Relaxed crystal structures

MoRu4Al3 (P4/mmm), relaxed in r2SCAN:
{"group": "P4/mmm", "cell": {"a": 4.255, "c": 6.025}, "sites": [["Mo", "1a", 0, 0, 0], ["Ru", "4i", 0, 0.5, 0.2513], ["Al", "1b", 0, 0, 0.5], ["Al", "1c", 0.5, 0.5, 0], ["Al", "1d", 0.5, 0.5, 0.5]]}

MoRu4Al3 (Im-3m), relaxed in r2SCAN:
{"group": "Im-3m", "cell": {"a": 6.024}, "sites": [["Mo", "2a", 0, 0, 0], ["Al", "6b", 0, 0.5, 0.5], ["Ru", "8c", 0.25, 0.25, 0.25]]}
